Relaxed structures: β-In0.5Ga1.5O3/β-In0.25Ga1.75O3 on β-Al0.5In0.5GaO3(001)

Each layer is strained to the substrate's lattice, and an alloy is one ordered cell. In a superlattice, the layers' middles were held while the interfaces relaxed.

Bulk beta-In0.25Ga1.75O3, strained in its (001) plane (In0.25Ga1.75O3), relaxed in r2SCAN:
{"group": "Pm", "cell": {"a": 5.853, "b": 3.1, "c": 12.506, "beta": 103.39}, "sites": [["Ga", "1a", 0.2166, 0, 0.9172], ["Ga", "1a", 0.6782, 0, 0.3371], ["Ga", "1a", 0.7981, 0, 0.092], ["Ga", "1b", 0.1942, 0.5, 0.3988], ["Ga", "1b", 0.3155, 0.5, 0.158], ["Ga", "1b", 0.7014, 0.5, 0.8496], ["Ga", "1b", 0.784, 0.5, 0.5819], ["In", "1a", 0.3165, 0, 0.6576], ["O", "1a", 0.1118, 0, 0.1634], ["O", "1a", 0.2427, 0, 0.4811], ["O", "1a", 0.4516, 0, 0.8378], ["O", "1a", 0.5644, 0, 0.1728], ["O", "1a", 0.7303, 0, 0.4984], ["O", "1a", 0.9021, 0, 0.8476], ["O", "1b", 0.0827, 0.5, 0.6636], ["O", "1b", 0.2625, 0.5, 0.9999], ["O", "1b", 0.4317, 0.5, 0.3213], ["O", "1b", 0.5849, 0.5, 0.679], ["O", "1b", 0.7514, 0.5, 0.0094], ["O", "1b", 0.8793, 0.5, 0.3332]]}

A superlattice of the two layers (32 Ga, 8 In and 60 O atoms), relaxed in r2SCAN:
100
Lattice="12.506 0 0 0 3.1 0 5.8249 0 28.7769" pbc="T T T"
O 8.286 1.55 0.521
O 1.839 0 0.605
Ga 11.157 0 1.198
Ga 4.733 1.55 1.161
O 5.719 0 1.382
O 12.121 1.55 1.48
In 7.816 0 1.829
Ga 1.525 1.55 1.761
O 3.416 1.55 2.467
O 9.881 0 2.583
O 1.385 0 3.203
O 7.701 1.55 3.343
Ga 3.278 0 3.86
Ga 9.69 1.55 3.993
O 5.24 0 4.15
O 11.609 1.55 4.291
Ga 12.575 0 4.544
Ga 6.214 1.55 4.464
O 2.975 1.55 5.007
O 9.378 0 5.136
O 6.832 1.55 6.165
O 13.043 0 6.33
Ga 3.368 1.55 6.799
Ga 9.822 0 6.927
O 4.333 0 7.075
O 10.793 1.55 7.188
In 6.44 0 7.496
Ga 12.699 1.55 7.49
O 2.078 1.55 8.152
O 8.511 0 8.265
O 12.546 0 8.907
O 6.343 1.55 9.024
Ga 1.942 0 9.555
Ga 8.319 1.55 9.687
O 3.888 0 9.852
O 10.25 1.55 9.972
Ga 11.213 0 10.225
Ga 4.864 1.55 10.158
O 14.142 1.55 10.696
O 8.003 0 10.82
O 5.457 1.55 11.87
O 11.659 0 12.008
Ga 14.566 1.55 12.466
Ga 8.446 0 12.611
O 2.995 0 12.819
O 9.405 1.55 12.849
In 5.112 0 13.214
Ga 11.293 1.55 13.152
O 13.223 1.55 13.747
O 7.171 0 13.97
O 11.094 0 14.557
O 5.065 1.55 14.744
In 13.168 0 15.268
Ga 6.984 1.55 15.408
O 15.262 0 15.695
O 8.883 1.55 15.689
Ga 9.844 0 15.952
Ga 3.711 1.55 16.001
O 6.652 0 16.553
O 12.706 1.55 16.581
O 10.269 0 17.749
O 4.249 1.55 17.723
Ga 13.24 1.55 18.303
Ga 7.077 0 18.36
O 14.193 0 18.613
O 8.037 1.55 18.605
Ga 9.931 1.55 18.893
In 16.299 0 19.043
O 11.868 1.55 19.537
O 5.853 0 19.776
O 9.748 0 20.327
O 16.239 1.55 20.565
In 11.808 0 21.06
Ga 5.67 1.55 21.21
O 13.914 0 21.49
O 7.564 1.55 21.497
Ga 8.522 0 21.751
Ga 14.87 1.55 21.81
O 5.337 0 22.363
O 11.375 1.55 22.388
O 15.414 1.55 23.532
O 8.947 0 23.557
Ga 11.92 1.55 24.11
Ga 5.761 0 24.169
O 12.881 0 24.417
O 6.719 1.55 24.42
Ga 8.616 1.55 24.711
In 14.984 0 24.856
O 10.553 1.55 25.356
O 17.048 0 25.595
O 8.429 0 26.135
O 14.932 1.55 26.372
In 10.481 0 26.887
Ga 16.875 1.55 27.021
O 12.591 0 27.268
O 6.263 1.55 27.326
Ga 7.224 0 27.575
Ga 13.542 1.55 27.589
O 16.552 0 28.176
O 10.014 1.55 28.205
